Relaxed structures: Amm2 BaTiO3(100) on I-42m Cu2CdGeTe4(001)

5 cells of BaTiO3(100) on 2 of Cu2CdGeTe4(001), with [031] along [110]; the film is strained by −2.9% and −3.2% in the plane and +2.3% along its normal. The learned potential PET-MAD placed the film on the substrate, for up to three pairs of terminations. DFT then relaxed up to 6 Å on each side of the interface, with the rest of the substrate held and the rest of the film rigid, and the same atoms of each slab alone.

The interface (25 Ba, 8 Cd, 16 Cu, 8 Ge, 75 O, 32 Te and 25 Ti atoms), relaxed in r2SCAN+rVV10:
189
Lattice="6.1527 6.1527 0 -6.1527 6.1527 0 0 0 56" pbc="T T F"
Cu -3.073 6.184 6.615
Cu 3.08 6.184 6.615
Te -1.225 1.585 6.655
Te 1.264 4.595 6.657
Te -1.225 7.737 6.655
Te 1.264 10.747 6.657
Cd -3.078 9.22 8.23
Cd 3.074 9.22 8.23
Ge -0.003 6.15 8.346
Ge 6.15 6.15 8.346
Te -1.479 4.692 9.954
Te 4.674 4.692 9.954
Te -4.682 7.609 9.956
Te 1.471 7.609 9.956
Cu 0 3.076 11.288
Cu -3.076 6.153 11.288
Cu 3.076 6.153 11.288
Cu 0 9.229 11.288
Te -1.626 1.626 12.629
Te -4.527 4.527 12.629
Te 1.626 4.527 12.629
Te -1.626 7.779 12.629
Cd 0 0 14.273
Ge -3.076 3.076 14.273
Ge 3.076 3.076 14.273
Cd 0 6.153 14.273
Te 1.626 1.626 15.917
Te -1.626 4.527 15.917
Te 4.527 4.527 15.917
Te 1.626 7.779 15.917
Cu 0 3.076 17.257
Cu -3.076 6.153 17.257
Cu 3.076 6.153 17.257
Cu 0 9.229 17.257
Te -1.45 1.45 18.598
Te -4.702 4.702 18.598
Te 1.45 4.702 18.598
Te -1.45 7.603 18.598
Ge 0 0 20.242
Cd -3.076 3.076 20.242
Cd 3.076 3.076 20.242
Ge 0 6.153 20.242
Te 1.45 1.45 21.886
Te -1.45 4.702 21.886
Te 4.702 4.702 21.886
Te 1.45 7.603 21.886
Cu 0 3.076 23.226
Cu -3.076 6.153 23.226
Cu 3.076 6.153 23.226
Cu 0 9.229 23.226
Te -1.575 1.577 24.526
Te 1.58 4.566 24.523
Te -1.624 7.789 24.563
Te 1.623 10.667 24.566
Ge -3.026 3.027 26.15
Ge 3.017 3.11 26.154
Cd -0.038 6.125 26.241
Cd -6.128 6.16 26.257
Cu -0.004 9.223 27.721
Te -1.695 4.502 27.819
Te -4.451 7.772 27.83
Te 4.329 4.65 27.87
Te 1.809 7.632 27.852
Cu -0.033 3.019 29.044
O -0.052 2.985 30.923
Ba 2.413 4.209 31.176
Ba -1.29 5.447 31.217
O 4.888 5.448 31.25
Ba -4.961 6.682 31.207
O 1.173 6.677 31.249
Ba 3.646 7.921 31.178
Ba -0.049 9.139 31.181
O -3.759 4.21 31.271
O -2.49 7.914 31.272
O -0.653 1.165 33.139
O 1.776 2.379 33.141
O -1.871 3.591 33.143
Ti -3.75 4.218 33.137
O 0.561 4.805 33.138
Ti 4.871 5.448 33.13
Ti 1.183 6.683 33.128
Ti -2.504 7.914 33.137
O -3.125 6.062 33.2
O 3.03 6.063 33.183
O -0.662 7.294 33.201
O 1.799 8.514 33.194
O -1.895 9.762 33.193
O 0.568 10.982 33.202
Ti -0.05 2.989 33.313
O -0.046 2.982 35.191
Ba 2.443 4.24 35.243
Ba -1.298 5.49 35.246
Ba -4.961 6.652 35.247
Ba 3.604 7.9 35.243
Ba -0.053 9.147 35.243
O -3.721 4.202 35.281
O 4.881 5.457 35.274
O 1.183 6.652 35.275
O -2.519 7.909 35.279
O -0.644 1.104 37.27
O 1.825 2.347 37.27
Ti -0.082 3.041 37.27
O -1.867 3.578 37.27
Ti -3.774 4.271 37.27
O 0.587 4.795 37.27
Ti 4.84 5.502 37.27
O -3.105 6.026 37.27
O 3.056 6.039 37.27
Ti 1.148 6.732 37.27
O -0.636 7.269 37.27
Ti -2.543 7.963 37.27
O 1.817 8.487 37.27
O -1.874 9.717 37.27
O 0.595 10.961 37.27
O -0.042 2.975 39.303
O -3.734 4.206 39.303
Ba 2.403 4.233 39.303
O 4.88 5.436 39.303
Ba -1.289 5.463 39.303
Ba -4.98 6.694 39.303
O 1.189 6.667 39.303
O -2.503 7.897 39.303
Ba 3.634 7.924 39.303
Ba -0.058 9.155 39.303
O -0.644 1.104 41.335
O 1.825 2.347 41.335
Ti -0.082 3.041 41.335
O -1.867 3.578 41.335
Ti -3.774 4.271 41.335
O 0.587 4.795 41.335
Ti 4.84 5.502 41.335
O -3.105 6.026 41.335
O 3.056 6.039 41.335
Ti 1.148 6.732 41.335
O -0.636 7.269 41.335
Ti -2.543 7.963 41.335
O 1.817 8.487 41.335
O -1.874 9.717 41.335
O 0.595 10.961 41.335
O -0.042 2.975 43.367
O -3.734 4.206 43.367
Ba 2.403 4.233 43.367
O 4.88 5.436 43.367
Ba -1.289 5.463 43.367
Ba -4.98 6.694 43.367
O 1.189 6.667 43.367
O -2.503 7.897 43.367
Ba 3.634 7.924 43.367
Ba -0.058 9.155 43.367
O -0.652 1.121 45.385
O 1.814 2.355 45.384
Ti -0.07 3.016 45.366
O -1.878 3.585 45.384
Ti -3.761 4.246 45.366
O 0.579 4.813 45.385
Ti 4.853 5.477 45.366
O -3.113 6.043 45.385
O 3.044 6.046 45.384
Ti 1.161 6.707 45.366
O -0.647 7.277 45.384
Ti -2.531 7.938 45.366
O 1.809 8.505 45.385
O -1.882 9.735 45.385
O 0.583 10.968 45.384
O -0.043 2.976 47.413
O -3.734 4.207 47.413
O 4.88 5.437 47.413
O 1.188 6.668 47.413
O -2.504 7.898 47.413
Ba 2.406 4.227 47.473
Ba -1.286 5.458 47.473
Ba -4.977 6.688 47.473
Ba 3.637 7.919 47.473
Ba -0.055 9.149 47.473
Ti -0.084 3.05 49.322
Ti -3.775 4.281 49.322
Ti 4.838 5.511 49.322
Ti 1.147 6.742 49.322
Ti -2.545 7.972 49.322
O -0.63 1.067 49.455
O 1.845 2.303 49.457
O -1.847 3.534 49.457
O 0.6 4.759 49.455
O -3.092 5.989 49.455
O 3.075 5.995 49.457
O -0.617 7.226 49.457
O 1.831 8.451 49.455
O -1.861 9.681 49.455
O 0.614 10.917 49.457

The strained slab of Amm2 BaTiO3(100) alone (25 Ba, 75 O and 25 Ti atoms), relaxed in r2SCAN+rVV10:
125
Lattice="6.1527 6.1527 0 -6.1527 6.1527 0 0 0 32" pbc="T T F"
O -0.05 2.981 6.887
O -3.742 4.212 6.887
Ba 2.409 4.213 6.9
Ba -1.283 5.444 6.9
O 4.872 5.442 6.887
Ba -4.974 6.673 6.9
O 1.181 6.673 6.887
O -2.511 7.903 6.887
Ba 3.64 7.904 6.9
Ba -0.053 9.134 6.9
O -0.665 1.135 8.835
O 1.796 2.366 8.836
Ti -0.053 2.985 8.822
O -1.895 3.596 8.835
Ti -3.745 4.215 8.822
O 0.566 4.826 8.835
Ti 4.869 5.446 8.822
O -3.126 6.057 8.835
O 3.027 6.057 8.835
Ti 1.177 6.676 8.822
O -0.664 7.288 8.835
Ti -2.515 7.907 8.822
O 1.796 8.518 8.835
O -1.895 9.748 8.835
O 0.565 10.98 8.835
O -0.048 2.975 10.898
O -3.739 4.206 10.898
Ba 2.406 4.22 10.907
O 4.874 5.436 10.898
Ba -1.286 5.451 10.907
Ba -4.977 6.681 10.907
O 1.183 6.667 10.898
O -2.509 7.897 10.898
Ba 3.636 7.912 10.907
Ba -0.056 9.142 10.907
O -0.646 1.099 12.919
O 1.822 2.342 12.919
Ti -0.085 3.036 12.919
O -1.869 3.573 12.919
Ti -3.777 4.267 12.919
O 0.584 4.791 12.919
Ti 4.837 5.497 12.919
O -3.107 6.021 12.919
O 3.053 6.034 12.919
Ti 1.146 6.728 12.919
O -0.639 7.265 12.919
Ti -2.546 7.958 12.919
O 1.815 8.482 12.919
O -1.877 9.713 12.919
O 0.592 10.956 12.919
O -0.045 2.97 14.951
O -3.736 4.201 14.951
Ba 2.4 4.228 14.951
O 4.877 5.431 14.951
Ba -1.291 5.459 14.951
Ba -4.983 6.689 14.951
O 1.186 6.662 14.951
O -2.506 7.893 14.951
Ba 3.631 7.92 14.951
Ba -0.061 9.15 14.951
O -0.646 1.099 16.983
O 1.822 2.342 16.983
Ti -0.085 3.036 16.983
O -1.869 3.573 16.983
Ti -3.777 4.267 16.983
O 0.584 4.791 16.983
Ti 4.837 5.497 16.983
O -3.107 6.021 16.983
O 3.053 6.034 16.983
Ti 1.146 6.728 16.983
O -0.639 7.265 16.983
Ti -2.546 7.958 16.983
O 1.815 8.482 16.983
O -1.877 9.713 16.983
O 0.592 10.956 16.983
O -0.045 2.97 19.015
O -3.736 4.201 19.015
Ba 2.4 4.228 19.016
O 4.877 5.431 19.015
Ba -1.291 5.459 19.016
Ba -4.983 6.689 19.016
O 1.186 6.662 19.015
O -2.506 7.893 19.015
Ba 3.631 7.92 19.016
Ba -0.061 9.15 19.016
O -0.654 1.117 21.033
O 1.811 2.35 21.033
Ti -0.072 3.011 21.015
O -1.881 3.581 21.033
Ti -3.764 4.242 21.015
O 0.576 4.808 21.033
Ti 4.85 5.472 21.015
O -3.115 6.039 21.033
O 3.041 6.042 21.033
Ti 1.158 6.703 21.015
O -0.65 7.272 21.033
Ti -2.533 7.933 21.015
O 1.807 8.5 21.033
O -1.885 9.73 21.033
O 0.58 10.964 21.033
O -0.045 2.972 23.061
O -3.737 4.202 23.061
Ba 2.403 4.223 23.121
O 4.877 5.433 23.061
Ba -1.288 5.453 23.121
Ba -4.98 6.684 23.121
O 1.185 6.663 23.061
O -2.506 7.894 23.061
Ba 3.634 7.914 23.121
Ba -0.058 9.145 23.121
Ti -0.086 3.046 24.971
Ti -3.778 4.276 24.971
Ti 4.836 5.507 24.971
Ti 1.144 6.737 24.971
Ti -2.548 7.968 24.971
O -0.633 1.063 25.103
O 1.842 2.299 25.106
O -1.85 3.529 25.106
O 0.597 4.754 25.103
O -3.094 5.985 25.103
O 3.072 5.99 25.106
O -0.619 7.221 25.106
O 1.828 8.446 25.103
O -1.864 9.677 25.103
O 0.611 10.913 25.106

The strained slab of Amm2 BaTiO3(100) alone (25 Ba, 75 O and 25 Ti atoms), relaxed in r2SCAN+rVV10:
125
Lattice="6.1527 6.1527 0 -6.1527 6.1527 0 0 0 32" pbc="T T F"
O 0.023 2.997 6.904
O -3.669 4.227 6.904
O 2.472 4.221 6.905
O -1.22 5.451 6.904
O 4.945 5.458 6.905
O -4.912 6.682 6.905
O 1.253 6.689 6.904
O -2.438 7.919 6.904
O 3.702 7.912 6.904
O 0.01 9.143 6.905
Ti 1.797 2.511 7.028
Ti -1.895 3.741 7.028
Ti 3.028 6.203 7.028
Ti -0.664 7.433 7.028
Ti 0.567 11.125 7.028
Ba -0.637 1.226 8.866
O 1.833 2.438 8.933
O -1.859 3.668 8.933
Ba 0.593 4.918 8.865
Ba -3.099 6.148 8.866
O 3.064 6.129 8.933
O -0.628 7.36 8.933
Ba 1.823 8.609 8.866
Ba -1.868 9.84 8.866
O 0.603 11.051 8.934
Ti 1.811 2.476 10.98
O -0.008 3.048 10.967
Ti -1.881 3.706 10.98
O -3.699 4.279 10.968
O 2.45 4.277 10.968
O -1.241 5.508 10.968
O 4.914 5.51 10.967
Ti 3.041 6.167 10.98
O -4.933 6.738 10.968
O 1.223 6.74 10.967
Ti -0.65 7.398 10.98
O -2.469 7.971 10.968
O 3.681 7.969 10.968
O -0.011 9.199 10.968
Ti 0.58 11.089 10.98
Ba -0.643 1.232 12.985
O 1.834 2.436 12.985
O -1.858 3.666 12.985
Ba 0.587 4.924 12.985
O 3.064 6.127 12.985
Ba -3.105 6.154 12.985
O -0.627 7.358 12.985
Ba 1.817 8.615 12.985
Ba -1.874 9.846 12.985
O 0.603 11.049 12.985
Ti 1.793 2.501 15.017
O 0.009 3.038 15.017
Ti -1.898 3.732 15.017
O -3.683 4.269 15.017
O 2.462 4.256 15.017
O -1.229 5.486 15.017
O 4.931 5.499 15.017
Ti 3.024 6.193 15.017
O -4.921 6.717 15.017
O 1.24 6.73 15.017
Ti -0.668 7.423 15.017
O 3.693 7.947 15.017
O -2.452 7.96 15.017
O 0.001 9.178 15.017
Ti 0.563 11.115 15.017
Ba -0.643 1.232 17.05
O 1.834 2.436 17.049
O -1.858 3.666 17.049
Ba 0.587 4.924 17.05
O 3.064 6.127 17.049
Ba -3.105 6.154 17.05
O -0.627 7.358 17.049
Ba 1.817 8.615 17.05
Ba -1.874 9.846 17.05
O 0.603 11.049 17.049
Ti 1.793 2.501 19.082
O 0.009 3.038 19.082
Ti -1.898 3.732 19.082
O -3.683 4.269 19.082
O 2.462 4.256 19.081
O -1.229 5.486 19.081
O 4.931 5.499 19.082
Ti 3.024 6.193 19.082
O -4.921 6.717 19.081
O 1.24 6.73 19.082
Ti -0.668 7.423 19.082
O 3.693 7.947 19.081
O -2.452 7.96 19.082
O 0.001 9.178 19.081
Ti 0.563 11.115 19.082
Ba -0.638 1.223 21.089
O 1.831 2.44 21.092
O -1.861 3.671 21.092
Ba 0.593 4.915 21.089
Ba -3.099 6.145 21.089
O 3.061 6.132 21.092
O -0.63 7.363 21.092
Ba 1.823 8.606 21.089
Ba -1.869 9.837 21.089
O 0.6 11.054 21.092
Ti 1.829 2.439 23.176
O -0.018 3.064 23.165
Ti -1.862 3.67 23.176
O -3.709 4.294 23.165
O 2.445 4.293 23.166
O -1.247 5.524 23.166
O 4.904 5.525 23.165
Ti 3.06 6.131 23.176
O -4.939 6.754 23.166
O 1.213 6.755 23.165
Ti -0.632 7.361 23.176
O -2.479 7.986 23.165
O 3.675 7.985 23.166
O -0.017 9.215 23.166
Ti 0.599 11.053 23.176
Ba -0.633 1.213 25.098
O 1.829 2.446 25.106
O -1.863 3.677 25.106
Ba 0.597 4.904 25.098
Ba -3.094 6.135 25.098
O 3.059 6.138 25.106
O -0.632 7.368 25.106
Ba 1.828 8.596 25.098
Ba -1.864 9.826 25.098
O 0.598 11.06 25.106
